Relaxed structures: Sc3Hf on amorphous ZrO2

The learned potential PET-MAD made the oxide and the electrode by melting and quenching. DFT then relaxed the atoms toward forces of 0.1 eV/Å.

A periodic stack of oxide and electrode (Hf13O84Sc37Zr42), relaxed in r2SCAN:
176
Lattice="10.5 0 0 0 10.5 0 0 0 24.8236" pbc="T T T"
Zr 3.175 2.572 0.058
Zr 3.346 9.454 0.198
Zr 0.985 5.862 0.312
O 2.712 7.168 0.293
Zr 9.237 9.253 0.637
O 7.943 7.569 0.789
Zr 6.707 1.011 0.872
Zr 9.941 2.324 0.89
O 5.125 2.606 0.971
O 4.805 8.274 1.119
O 0.088 7.651 1.176
O 0.269 4.156 1.27
O 3.109 0.693 1.41
O 7.9 2.788 1.376
O 0.025 0.245 1.46
O 4.714 5.677 1.607
Zr 6.487 4.392 1.656
O 7.642 9.868 1.794
O 2.67 3.13 2.038
O 2.333 8.876 2.166
O 1.784 5.921 2.304
Zr 3.54 7.144 2.555
Zr 6.941 7.958 2.612
O 5.661 0.705 2.679
Zr 1.507 0.124 2.837
O 7.402 5.725 2.774
Zr 4.213 2.153 3.001
O 0.049 2.296 3.068
Zr 0.503 7.452 3.168
O 5.589 3.714 3.344
Zr 1.292 4.087 3.307
O 8.982 7.924 3.43
O 5.133 7.675 3.68
O 10.358 5.612 3.993
O 2.722 1.101 4.173
O 0.589 9.354 4.19
O 8.73 0.408 4.311
O 2.337 7.319 4.309
O 3.041 4.407 4.419
Zr 6.672 0.474 4.481
Zr 8.243 6.259 4.67
Zr 9.405 2.221 4.859
O 5.037 1.916 4.95
Zr 6.442 3.491 5.163
Zr 9.009 9.111 5.245
O 0.66 3.426 5.331
O 8.469 4.004 5.515
O 6.423 5.784 5.645
Zr 5.941 7.943 5.56
O 5.284 10.004 5.932
Zr 3.669 0.79 6.101
Sc 10.289 5.146 6.114
O 10.146 7.341 6.059
Zr 3.58 4.9 6.243
Zr 1.834 7.822 6.182
O 7.211 1.593 6.352
O 3.95 6.997 6.448
O 2.481 9.691 6.67
O 3.155 2.783 6.802
O 1.702 5.66 6.763
O 9.905 1.719 6.88
O 5.513 3.897 7.051
Sc 1.154 2.727 7.285
O 8.844 9.589 7.328
Sc 6.807 10.319 7.47
Sc 8.191 2.714 7.728
Sc 6.664 5.5 7.751
Sc 9.123 7.658 8.009
Sc 4.136 7.461 8.417
Sc 4.475 2.813 8.532
Sc 9.793 0.387 8.632
Sc 2.281 9.997 8.723
Sc 1.464 5.919 8.832
Sc 9.461 4.515 9.772
Sc 6.493 7.718 10.02
Sc 5.107 0.068 10.075
Sc 1.517 2.747 10.451
Hf 3.715 5.077 10.475
Hf 0.362 8.523 10.612
Hf 7.786 1.852 10.658
Sc 6.598 4.622 10.928
Sc 3.373 7.943 11.409
Sc 8.77 6.641 11.78
Sc 2.409 0.105 11.881
Hf 1.101 5.671 11.985
Sc 7.998 9.497 12.037
Sc 4.652 2.39 12.055
Sc 10.161 0.875 12.256
Hf 9.149 3.886 12.896
Hf 5.897 7.006 13.012
Hf 5.157 9.992 13.11
Sc 3.591 4.925 13.505
Hf 0.232 8.336 13.551
Sc 1.667 2.802 13.713
Hf 7.428 1.567 13.815
Hf 6.358 4.224 14.112
Hf 3.281 7.886 14.319
Sc 2.461 0.02 14.758
Hf 0.921 5.639 14.937
Sc 7.115 9.252 15.029
Hf 4.749 1.927 15.091
Sc 8.429 6.342 15.312
Sc 9.939 0.206 15.405
Sc 10.002 3.253 15.893
Sc 4.677 6.003 16.064
Sc 1.446 8.188 16.68
Sc 7.158 3.096 16.856
Sc 2.482 3.975 16.898
Sc 4.403 9.089 17.079
Sc 1.855 1.012 17.379
O 8.399 6.569 17.452
Sc 8.813 8.61 17.776
O 9.161 3.65 17.888
O 4.093 4.931 17.857
Zr 10.302 5.662 17.976
Sc 9.414 1.352 18.317
Zr 6.466 6.666 18.276
O 0.178 7.764 18.328
O 6.591 4.471 18.354
O 4.949 10.415 18.46
O 3.156 2.18 18.617
O 6.943 8.625 18.651
O 7.448 1.913 18.833
O 1.576 4.87 18.824
Zr 3.221 6.339 19.053
Zr 4.97 3.346 19.223
O 0.677 1.152 19.338
Zr 6.669 0.116 19.503
Zr 0.741 9.473 19.479
O 9.036 9.966 19.479
Zr 8.134 3.995 19.735
Zr 1.65 3.009 19.809
O 5.134 6.715 19.863
Zr 3.532 0.293 19.957
O 9.609 5.262 20.178
O 5.224 1.586 20.406
O 3.462 4.152 20.388
O 6.276 3.912 20.757
O 2.812 6.734 21.064
O 0.06 8.206 21.121
O 2.135 9.667 21.082
O 5.016 9.705 21.148
O 2.542 1.645 21.231
O 9.004 2.898 21.204
O 7.36 7.79 21.52
Zr 8.8 9.14 21.515
O 7.372 0.268 21.589
O 1.12 3.751 21.697
Zr 5.249 7.742 21.691
O 10.086 0.336 22.164
Zr 9.876 4.664 22.344
Zr 2.818 4.793 22.257
O 7.865 5.217 22.338
Zr 1.757 7.979 22.332
Zr 5.216 0.967 22.556
O 4.687 5.704 22.606
Zr 1.513 0.727 22.732
Zr 8.605 1.623 22.717
Zr 6.108 4.162 22.728
O 1.217 6.067 22.931
O 4.266 3.051 22.976
O 3.736 8.256 23.111
O 6.704 2.268 23.297
O 9.024 8.631 23.512
O 3.435 0.682 23.625
O 6.044 7.63 23.609
O 9.525 3.134 23.74
Zr 7.909 6.862 23.728
O 1.506 9.428 23.834
O 9.65 5.797 24.1
O 5.691 0.012 24.313
O 1.247 1.933 24.367
O 2.681 4.554 24.377
O 8.627 0.739 24.644
O 6.453 5.193 24.554
Zr 4.617 6.576 24.592

A periodic stack of oxide and electrode (Hf13O84Sc37Zr42), relaxed in r2SCAN:
176
Lattice="10.5 0 0 0 10.5 0 0 0 25.0536" pbc="T T T"
Zr 7.032 5.184 0.104
O 5.871 9.674 0.12
Zr 7.12 0.924 0.198
Zr 2.157 3.191 0.385
O 3.28 1.378 0.494
Zr 9.549 8.999 0.692
Zr 9.363 3.047 0.934
O 7.314 3.123 0.939
O 0.553 4.518 1.087
O 3.069 6.515 1.225
O 0.643 1.998 1.263
O 0.26 7.171 1.392
O 8.683 0.592 1.624
O 0.732 9.767 1.6
O 8.617 5.113 1.771
O 5.802 5.31 1.834
Zr 2.269 8.412 1.82
O 8.272 8.214 1.93
O 5.999 1.116 1.964
O 3.421 3.483 2.134
O 3.786 9.819 2.34
Zr 4.03 1.458 2.445
Zr 3.859 5.438 2.762
Zr 10.497 5.676 2.868
Zr 0.275 0.786 2.952
O 9.404 2.324 3.292
Zr 7.142 4.727 3.315
Zr 7.544 0.996 3.437
O 2.196 1.264 3.467
O 1.827 5.688 3.668
O 6.713 2.851 3.821
O 4.411 7.233 3.797
Zr 8.016 8.368 3.846
O 2.037 8.496 3.808
O 6.479 9.714 3.891
O 9.18 10.071 3.948
O 9.939 7.171 4.21
O 9.166 4.681 4.294
O 7.077 6.564 4.329
Zr 4.431 9.214 4.305
O 4.948 4.68 4.38
O 4.549 1.239 4.499
O 0.399 0.892 5.124
Zr 9.689 2.872 5.399
Zr 5.394 2.958 5.442
Zr 1.328 7.43 5.353
O 8.022 1.367 5.525
O 1.127 3.272 5.491
Zr 2.421 1.307 5.552
Zr 5.23 6.344 5.722
O 3.125 9.868 5.769
Zr 8.694 6.11 5.856
O 8.358 8.366 5.985
O 5.337 8.439 6.089
O 3.478 2.944 6.246
Zr 9.498 10.237 6.242
O 2.974 6.595 6.358
O 0.28 5.83 6.488
O 0.523 8.792 6.564
Zr 2.102 4.626 6.693
O 8.681 4.088 6.927
O 9.779 1.696 7.244
O 4.84 4.886 7.261
Sc 6.982 8.21 7.491
Sc 3.886 9.084 7.54
Sc 7.768 2.122 7.568
Sc 6.799 4.967 7.989
Sc 4.25 3.045 8.228
Sc 9.954 4.913 8.355
Sc 0.683 8.898 8.648
Sc 3.855 6.062 8.941
Sc 5.639 0.603 9.029
Hf 10.47 1.538 9.165
Sc 8.29 10.008 9.666
Hf 2.787 0.688 9.799
Hf 1.863 3.797 9.892
Hf 5.661 8.31 10.19
Sc 8.545 7.101 10.293
Sc 0.968 6.468 10.61
Hf 7.356 2.205 10.758
Hf 2.937 8.443 11.024
Sc 6.248 5.248 11.134
Hf 4.397 2.857 11.188
Sc 9.584 4.128 11.431
Hf 0.212 9.747 11.544
Sc 5.091 0.279 12.15
Sc 1.592 1.871 12.268
Sc 3.318 5.445 12.307
Sc 7.868 9.061 12.725
Sc 5.218 7.727 13.12
Sc 9.068 1.541 13.19
Sc 0.232 7.284 13.276
Hf 6.451 3.191 13.426
Sc 8.113 5.824 13.654
Hf 0.986 4.392 13.944
Sc 2.475 9.802 13.878
Hf 3.71 2.775 14.361
Sc 6.532 0.504 14.93
Hf 9.923 9.704 14.869
Hf 2.555 6.77 14.987
Sc 5.285 5.475 15.052
Sc 0.96 1.685 15.413
Sc 8.752 3.403 15.73
Sc 4.58 8.591 15.991
Sc 7.585 8.125 16.061
Sc 10.4 6.289 16.242
Sc 1.592 9.057 16.847
Sc 5.874 3.126 16.887
Sc 2.139 4.134 16.892
Sc 3.74 0.973 17.004
Sc 8.395 0.695 17.57
O 7.829 2.947 17.753
O 3.952 9.524 17.82
O 0.577 5.132 17.923
O 7.889 8.95 17.94
O 4.937 1.837 18.425
Sc 4.943 6.081 18.417
Sc 0.789 1.384 18.578
Zr 9.367 4.258 18.64
Zr 5.977 9.376 18.642
O 3.119 4.923 18.692
Zr 9.675 8.375 18.7
Zr 1.796 6.565 18.819
O 5.609 4.215 18.957
O 1.282 8.633 18.956
O 9.831 0.057 19.119
O 9.142 6.409 19.214
O 7.174 0.542 19.419
Zr 3.701 3.129 19.503
O 6.04 7.455 19.524
Zr 6.889 2.711 19.718
O 3.537 7.44 19.686
Zr 2.806 9.737 19.71
O 2.324 1.345 20.009
O 4.79 9.776 20.422
O 8.033 4.347 20.602
O 1.222 6.342 20.785
O 9.502 8.455 20.945
Zr 8.812 0.094 20.955
O 5.186 2.458 21.084
Zr 8.433 6.369 21.114
Zr 4.808 7.593 21.322
O 2.838 3.476 21.466
O 10.46 3.576 21.543
O 1.505 9.806 21.471
O 7.563 1.774 21.607
Zr 5.677 0.527 21.881
Zr 1.686 1.463 22.022
O 6.824 7.144 22.042
O 7.262 9.771 22.036
O 10.106 1.123 22.06
Zr 1.369 4.766 22.057
O 4.493 5.658 22.135
Zr 0.864 8.02 22.154
O 9.889 6.157 22.486
O 2.876 7.584 22.508
Zr 8.826 2.997 22.634
O 3.447 0.734 22.712
Zr 4.839 3.811 22.751
O 5.013 9.041 22.889
O 6.732 4.136 23.36
O 1.47 2.783 23.609
O 5.708 1.36 23.759
Zr 6.845 8.365 23.796
O 1.592 5.684 23.873
O 0.129 8.185 24.035
Zr 3.567 6.607 24.214
O 8.8 1.889 24.312
O 9.165 4.362 24.303
O 3.801 4.28 24.399
O 8.256 9.734 24.431
O 5.581 6.697 24.522
Zr 4.08 10.287 24.466
Zr 10.216 6.104 24.663
O 8.217 6.89 24.653
O 3.031 8.648 24.924

A periodic stack of oxide and electrode (Hf13O84Sc37Zr42), relaxed in r2SCAN:
176
Lattice="10.5 0 0 0 10.5 0 0 0 25.0959" pbc="T T T"
Zr 3.239 4.219 0.069
O 5.024 5.342 0.055
Zr 6.774 2.53 0.232
O 8.723 3.635 0.273
O 1.025 8.446 0.401
O 2.246 5.877 0.831
O 9.045 9.216 0.767
O 0.112 1.05 0.914
O 2.614 0.173 1.103
O 5.341 0.555 1.093
Zr 5.421 6.994 1.168
O 7.78 0.889 1.275
O 7.417 5.953 1.32
O 4.048 8.459 1.355
O 0.779 3.602 1.531
O 10.033 6.17 1.511
O 6.664 8.692 1.898
O 3.5 3.32 1.955
Zr 2.171 8.871 1.99
Zr 1.869 1.847 2.106
Zr 8.621 7.635 2.065
O 6.721 3.41 2.236
Zr 8.579 4.386 2.272
Zr 9.262 0.438 2.461
Zr 1.275 5.331 2.607
O 9.336 2.439 2.982
Zr 5.203 9.941 2.963
O 5.172 6.453 3.065
O 1.478 7.343 3.175
O 1.081 10.473 3.162
O 3.665 1.067 3.313
Zr 5.071 2.674 3.254
O 9.255 8.962 3.441
O 10.109 4.708 3.738
O 8.104 6.345 3.749
O 3.489 9.054 3.849
O 6.157 0.979 3.944
O 1.572 2.508 4.126
O 2.454 5.256 4.26
O 6.325 8.977 4.57
O 8.842 0.687 4.701
Zr 6.209 6.981 4.659
Zr 2.453 0.268 4.819
O 4.648 3.606 4.824
Zr 2.693 7.24 4.922
Zr 10.023 2.543 4.952
Zr 9.993 9.515 5.395
O 8.309 3.697 5.521
Zr 9.271 5.539 5.464
O 1.527 8.876 5.562
Zr 2.67 3.707 5.721
Zr 6.902 0.137 5.796
O 0.605 0.799 5.832
O 4.522 6.941 5.817
O 0.468 4.159 6.099
O 9.781 7.442 6.086
O 7.246 6.049 6.21
O 2.995 1.693 6.263
O 2.072 6.347 6.705
O 8.45 9.555 6.836
O 6.693 1.939 6.938
Zr 6.773 4.066 7.038
Sc 4.685 1.565 7.382
O 4.526 3.987 7.359
Sc 0.91 7.898 7.524
Sc 3.935 5.988 7.618
Sc 7.961 7.442 7.642
Sc 1.583 0.84 7.7
Sc 0.86 4.872 8.015
Sc 4.838 9.057 8.361
Hf 9.494 9.954 8.71
Sc 7.4 1.716 8.997
Sc 3.426 3.521 9.268
Sc 0.021 2.374 9.527
Hf 8.465 4.699 9.663
Sc 1.995 9.435 10.11
Sc 5.878 6.532 10.171
Sc 9.818 7.386 10.351
Sc 4.569 0.861 10.534
Sc 7.226 9.349 10.617
Sc 2.586 6.356 10.655
Sc 6.025 3.542 11.233
Hf 8.784 2.531 11.652
Sc 9.805 10.107 11.777
Sc 1.632 1.566 11.903
Hf 0.375 4.503 11.907
Sc 4.64 8.792 12.211
Hf 7.832 5.812 12.445
Hf 3.483 3.996 12.565
Sc 6.965 0.889 13.3
Hf 2.113 9.331 13.462
Hf 4.08 1.218 13.598
Hf 7.343 8.581 13.716
Sc 2.188 6.178 13.789
Sc 10.119 7.506 13.781
Hf 5.203 6.385 13.878
Sc 9.127 3.551 14.36
Hf 6.119 3.649 14.536
Sc 10.164 0.246 14.633
Hf 1.641 2.87 14.57
Hf 4.743 9.066 15.385
Sc 7.706 6.215 15.48
Sc 2.321 0.243 16.154
Sc 8.115 1.515 16.223
Sc 3.664 4.543 16.202
Sc 1.89 7.921 16.193
Sc 0.24 5.282 16.289
Sc 5.03 1.56 16.5
Sc 8.232 8.938 16.77
Sc 0.434 2.352 17.322
O 0.973 6.674 17.662
Sc 7.903 4.146 17.791
Sc 5.445 6.818 17.783
O 1.976 9.772 18.001
O 3.977 5.215 18.189
O 4.86 1.407 18.541
O 9.328 8.642 18.517
Zr 4.098 9.7 18.536
Zr 4.54 3.369 19.119
Zr 2.51 6.471 19.085
Zr 0.281 10.046 19.084
Zr 9.943 6.655 19.194
Sc 6.869 1.206 19.344
O 0.821 1.678 19.346
O 6.65 3.35 19.264
O 4.109 7.743 19.344
O 8.768 4.935 19.67
O 6.369 6.65 19.651
Zr 7.417 8.635 19.747
O 5.75 9.9 19.827
Zr 10.265 3.421 20.003
O 1.153 7.939 20.029
O 0.834 5.233 20.163
O 8.255 10.497 20.483
O 3.364 2.779 20.65
O 3.162 10.233 20.562
O 8.832 7.469 20.832
O 3.249 5.837 20.873
Zr 7.341 4.407 21.048
O 5.306 4.472 21.047
O 0.559 10.272 21.098
O 8.645 2.767 21.177
Zr 5.094 6.75 21.21
Zr 1.98 1.269 21.378
O 6.154 1.422 21.459
O 6.447 8.479 21.721
O 0.924 3.004 21.795
Zr 4.892 9.995 21.77
Zr 1.744 8.598 21.923
Zr 1.898 4.838 22.038
O 3.816 8.225 22.055
Zr 8.176 1.045 22.242
O 6.909 6.04 22.308
Zr 4.92 2.919 22.436
O 3.741 1.21 22.623
Zr 8.258 7.704 22.777
O 1.737 6.691 22.879
O 3.49 4.248 23.107
O 6.802 3.613 23.176
O 10.423 8.278 23.154
O 1.82 10.214 23.343
O 8.396 9.691 23.396
O 9.897 1.357 23.485
O 7.037 1.108 23.939
O 9.156 6.17 23.914
O 5.13 9.873 23.862
O 0.963 4.57 24.009
Zr 10.411 9.98 24.345
Zr 7.238 5.379 24.353
O 4.791 2.595 24.596
Zr 0.545 6.623 24.566
O 6.795 7.68 24.562
Zr 3.792 0.7 24.689
Zr 0.123 2.846 24.728
O 2.199 2.332 24.909
Zr 6.926 9.823 25.068

A periodic stack of oxide and electrode (Hf13O84Sc37Zr42), relaxed in r2SCAN:
176
Lattice="10.5 0 0 0 10.5 0 0 0 25.1811" pbc="T T T"
Zr 7.898 5.348 0.037
O 8.349 0 0.142
O 8.934 2.764 0.072
Zr 7.009 1.76 0.206
Zr 4.197 9.505 0.232
Zr 4.375 5.762 0.428
O 2.338 5.942 0.537
O 0.79 3.614 1.146
O 0.189 1.074 1.164
O 8.421 7.271 1.169
O 4.043 7.674 1.286
O 0.176 8.962 1.302
O 5.416 1.407 1.51
O 3.688 4.105 1.648
O 2.96 10.228 1.567
O 6.103 9.102 1.669
O 0.396 6.434 1.928
O 8.282 4.431 1.965
O 5.825 5.932 2.041
Zr 9.596 2.683 2.123
O 7.836 1.634 2.267
Zr 1.76 4.946 2.274
Zr 1.24 10.498 2.473
Zr 4.265 2.429 2.806
Zr 9.644 7.766 2.865
Zr 6.761 0.005 2.98
Zr 5.053 7.553 2.999
O 2.506 1.556 3.421
Zr 7.014 4.938 3.435
O 8.515 9.548 3.474
O 0.069 3.981 3.593
O 10.381 1.369 3.676
O 3.325 6.752 3.775
O 5.38 3.749 3.859
O 0.62 9.136 3.904
O 8.251 6.566 4.022
O 5.298 0.934 4.117
O 2.651 4.069 4.176
O 5.892 8.915 4.337
O 0.293 6.653 4.52
Zr 1.218 2.604 4.718
O 5.774 6.275 4.714
O 7.954 4.027 5.041
Zr 1.86 7.764 5.145
Zr 4.105 5.121 5.186
Zr 9.762 10.361 5.208
Zr 9.7 5.124 5.324
O 2.95 9.495 5.501
Zr 4.819 10.183 5.738
Zr 7.145 7.484 5.854
O 0.839 1.105 6.085
O 8.476 1.315 6.128
O 0.298 3.705 6.249
O 8.55 8.981 6.155
O 2.93 6.266 6.376
Zr 6.936 2.86 6.533
O 5.069 4.054 6.627
O 8.82 6.384 6.674
O 5.809 1.112 6.843
O 5.999 8.91 6.873
Sc 1.759 10.167 7.214
Sc 9.974 2.153 7.467
Sc 9.921 8.094 7.506
Sc 7.589 10.39 7.533
Sc 2.383 6.842 8.195
Sc 8.091 5.635 8.441
Sc 5.208 4.713 8.521
Sc 4.943 1.308 8.721
Sc 5.624 8.203 8.748
Hf 7.561 2.768 9.601
Hf 10.01 10.435 9.724
Sc 3.026 9.615 9.936
Sc 0.099 4.707 10.174
Sc 1.941 2.041 10.254
Hf 8.316 7.919 10.364
Sc 0.619 7.733 10.587
Hf 6.986 10.409 10.653
Sc 4.687 3.254 11.226
Sc 2.926 5.758 11.302
Sc 7.742 5.005 11.599
Hf 9.585 2.283 11.846
Sc 5.626 7.743 11.84
Hf 4.432 0.409 12.184
Sc 9.408 9.614 12.518
Hf 6.914 2.117 12.815
Sc 2.71 8.374 12.787
Hf 1.487 3.635 12.873
Sc 1.455 0.647 12.995
Hf 0.008 6.239 13.089
Sc 5.462 5.042 13.718
Sc 7.882 7.345 13.859
Sc 6.458 10.048 14.24
Sc 3.981 2.461 14.273
Sc 9.158 3.902 14.603
Sc 2.491 5.808 14.614
Hf 9.393 0.959 14.812
Hf 0.693 8.658 14.844
Hf 4.92 7.484 14.959
Hf 3.397 10.072 15.17
Sc 6.87 2.185 16.118
Sc 1.538 3.168 16.25
Sc 7.331 5.91 16.526
Sc 8.687 8.927 16.537
Sc 0.01 6.161 16.611
Sc 4.395 4.677 16.862
Sc 0.946 0.231 16.999
Sc 2.652 7.97 17.208
Sc 5.674 9.095 17.251
Sc 4.214 1.381 17.429
Sc 9.387 2.765 17.81
O 7.457 2.13 18.147
O 0.818 2.307 18.187
O 7.217 5.784 18.48
O 5.534 0.234 18.642
O 0.588 6.329 18.572
O 4.841 4.798 18.893
O 0.726 9.938 18.86
O 2.979 1.152 19.01
Zr 7.604 0.286 19.093
Zr 6.734 3.861 19.058
O 5.387 8.272 19.176
Zr 0.873 4.457 19.294
O 2.751 8.182 19.307
O 9.222 4.094 19.528
Zr 7.377 7.536 19.46
Zr 0.195 8.114 19.46
Zr 4.227 6.604 19.741
Zr 3.736 3.176 19.834
Zr 3.967 9.96 19.85
Zr 1.018 1.115 19.963
O 9.415 1.358 19.993
O 2.667 5.161 20.039
O 8.74 9.13 19.994
O 6.008 6.487 20.905
O 8.816 6.865 20.928
O 1.84 2.728 20.968
O 6.993 0.417 21.078
O 7.193 3.433 21.146
O 4.346 1.309 21.178
O 0.452 5.148 21.335
O 2.138 10.473 21.345
Zr 8.911 4.865 21.461
O 0.569 8.362 21.486
O 4.214 3.989 21.66
O 3.536 6.945 21.687
O 4.664 9.173 21.673
Zr 8.511 1.66 21.832
Zr 9.117 8.61 22.095
Zr 2.371 5.237 22.16
Zr 5.495 0.388 22.608
O 9.591 3.218 22.576
Zr 2.493 8.682 22.603
O 9.457 0.079 22.69
Zr 2.756 1.791 22.752
Zr 5.497 7.193 22.766
Zr 5.842 3.755 22.924
O 7.124 8.537 22.914
O 7.517 5.175 23.099
O 7.049 1.857 23.294
O 1.618 6.734 23.335
O 2.076 3.724 23.509
O 4.622 2.184 23.593
O 4.625 5.375 23.631
O 3.468 10.469 23.609
O 0.966 1.448 23.845
O 4.053 8.018 23.984
O 9.441 8.301 24.128
Zr 0.234 3.388 24.329
O 1.421 9.05 24.312
O 9.891 5.417 24.591
O 5.944 10.275 24.588
Zr 10.363 10.36 24.704
O 6.371 6.85 24.788
O 6.393 3.832 25.093
Zr 0.638 7.139 25.093
Zr 7.501 8.655 25.061

A periodic stack of oxide and electrode (Hf13O84Sc37Zr42), relaxed in r2SCAN:
176
Lattice="10.5 0 0 0 10.5 0 0 0 24.8309" pbc="T T T"
Zr 2.235 2.364 0.246
Zr 2.192 7.888 0.261
Zr 9.823 10.434 0.262
Zr 7.781 2.739 0.504
O 3.338 4.04 0.53
Zr 9.858 5.437 0.528
O 0.495 8.851 0.484
O 1.179 6.245 0.904
O 0.701 3.759 0.973
O 3.658 1.158 1.187
O 3.843 6.512 1.161
O 5.924 9.592 1.174
O 0.952 1.021 1.275
O 6.061 4.279 1.471
O 6.457 7.082 1.503
O 3.214 9.065 1.488
O 8.527 9.19 1.597
O 8.843 1.288 1.711
O 6.286 1.675 1.671
O 8.724 4.132 1.75
Zr 2.365 4.961 2.098
O 9.301 6.543 2.153
Zr 4.773 7.996 2.467
Zr 7.236 0.011 2.612
Zr 2.503 0.318 2.674
Zr 10.463 2.515 2.65
Zr 7.394 5.773 2.804
Zr 5.545 2.989 3.168
Zr 9.599 8.293 3.202
O 0.961 9.153 3.256
O 3.861 4.251 3.473
O 0.916 4.23 3.609
O 2.909 6.674 3.584
O 3.999 1.624 3.692
O 6.048 9.268 3.776
O 5.511 6.679 3.866
O 1.238 1.389 3.959
O 3.525 9.509 4.018
O 6.837 4.273 4.129
O 8.693 9.95 4.134
O 9.213 2.376 4.244
O 8.043 7.188 4.161
O 6.566 1.4 4.275
Zr 2.484 2.943 4.614
Zr 2.089 8.171 4.689
O 0.187 7.258 4.968
Zr 4.927 0.247 5.153
Zr 4.213 5.684 5.157
Zr 0.171 5.173 5.397
Zr 8.4 1.106 5.495
Zr 6.758 8.094 5.55
O 2.309 4.792 5.73
O 4.838 3.731 5.817
O 3.174 1.505 6.027
O 0.677 2.83 6.226
O 6.835 10.109 6.196
O 3.133 7.096 6.314
O 1.697 9.418 6.286
Zr 6.867 4.206 6.418
O 8.942 4.923 6.403
O 6.013 6.206 6.373
O 9.797 0.237 6.829
Sc 10.237 8.708 6.762
Zr 1.372 0.954 6.912
O 8.085 2.509 7.071
Sc 4.226 2.541 7.492
Sc 2.126 5.583 7.714
Sc 3.111 8.64 7.748
Sc 10.048 3.399 7.806
Sc 5.993 10.172 8.043
Sc 9.037 6.208 8.063
Sc 5.744 6.78 8.381
Sc 9.558 0.383 8.989
Sc 7.197 2.582 8.995
Sc 0.521 7.972 9.71
Sc 4.839 4.195 9.862
Sc 1.97 0.068 10.014
Hf 1.946 2.96 9.985
Sc 8.011 8.441 10.024
Sc 3.025 6.507 10.386
Hf 4.283 1.452 10.712
Sc 7.673 5.55 10.682
Hf 4.958 9.028 10.689
Sc 0.339 5.206 10.993
Sc 9.419 2.638 11.344
Hf 7.051 0.672 11.402
Sc 9.867 10.22 12.212
Sc 5.119 6.437 12.281
Sc 2.493 8.801 12.345
Sc 6.412 3.388 12.49
Sc 3.333 3.734 12.719
Hf 10.063 7.545 12.885
Hf 7.082 8.495 12.972
Sc 1.72 1.295 13.259
Hf 4.998 0.124 13.458
Sc 2.063 6.248 13.813
Sc 7.977 5.66 13.916
Hf 8.191 1.562 14.106
Sc 10.427 3.955 14.235
Hf 4.364 8.094 14.827
Hf 1.316 8.969 14.95
Hf 5.33 2.495 15.068
Hf 5.105 5.233 15.063
Sc 8.809 9.283 15.148
Sc 2.356 3.399 15.942
Hf 10.132 6.771 15.935
Sc 0.04 1.427 16.145
Sc 3.291 0.485 16.182
Sc 7.891 3.759 16.273
Sc 6.932 7.186 16.586
Sc 6.67 0.335 16.693
Sc 2.623 6.372 16.805
Sc 4.643 3.29 17.91
Zr 0.236 4.385 17.986
O 0.364 6.456 17.958
O 2.638 0.188 18.085
O 10.361 1.071 18.192
O 2.529 4.302 18.245
Sc 9.299 9.822 18.151
O 8.678 3.819 18.26
O 7.701 0.682 18.552
O 6.958 6.736 18.6
O 3.113 7.104 18.59
Zr 1.934 1.991 18.799
Zr 3.258 9.051 18.969
O 5.326 9.524 18.973
O 5.214 4.708 19.256
Zr 7.258 4.901 19.418
O 3.952 2.063 19.608
Zr 8.997 2.085 19.562
O 0.344 3.132 19.694
O 8.833 8.563 19.689
O 1.242 8.973 19.713
Zr 5.865 0.929 19.777
Zr 3.54 5.573 19.811
Zr -0.001 7.268 19.917
O 6.967 2.729 20.017
Zr 6.645 8.229 19.969
O 9.114 5.832 20.454
O 4.872 7.139 20.73
O 9.649 0.593 20.908
O 1.624 6.284 20.85
O 6.982 10.064 20.928
O 3.485 9.385 21.042
O 1.792 1.213 21.192
O 2.993 4.194 21.221
O 6.859 4.984 21.443
O 8.84 2.939 21.635
O 5.361 1.605 21.684
Zr 1.519 9.685 21.685
Zr 3.481 2.308 21.812
O 10.4 8.266 21.827
O 7.558 7.73 21.928
Zr 8.758 9.492 21.876
Zr 6.709 3.088 22.257
Zr 10.429 2.004 22.403
Zr 1.741 5.197 22.54
Zr 8.384 5.878 22.467
Zr 4.307 7.971 22.524
O 1.589 3.128 23.104
O 4.93 3.838 23.133
O 0.258 0.09 23.165
O 10.335 5.355 23.217
O 2.51 8.762 23.269
O 3.128 6.32 23.433
O 5.371 9.361 23.541
O 3.45 1.293 23.598
O 5.706 6.815 23.717
O 7.702 4.25 23.844
O 8.257 9.701 23.851
O 6.606 1.752 23.953
O 9.439 2 24.194
O 8.492 6.786 24.369
Zr 7.001 8.204 24.637
Zr 5.099 0.59 24.663
Zr 4.982 5.159 24.704
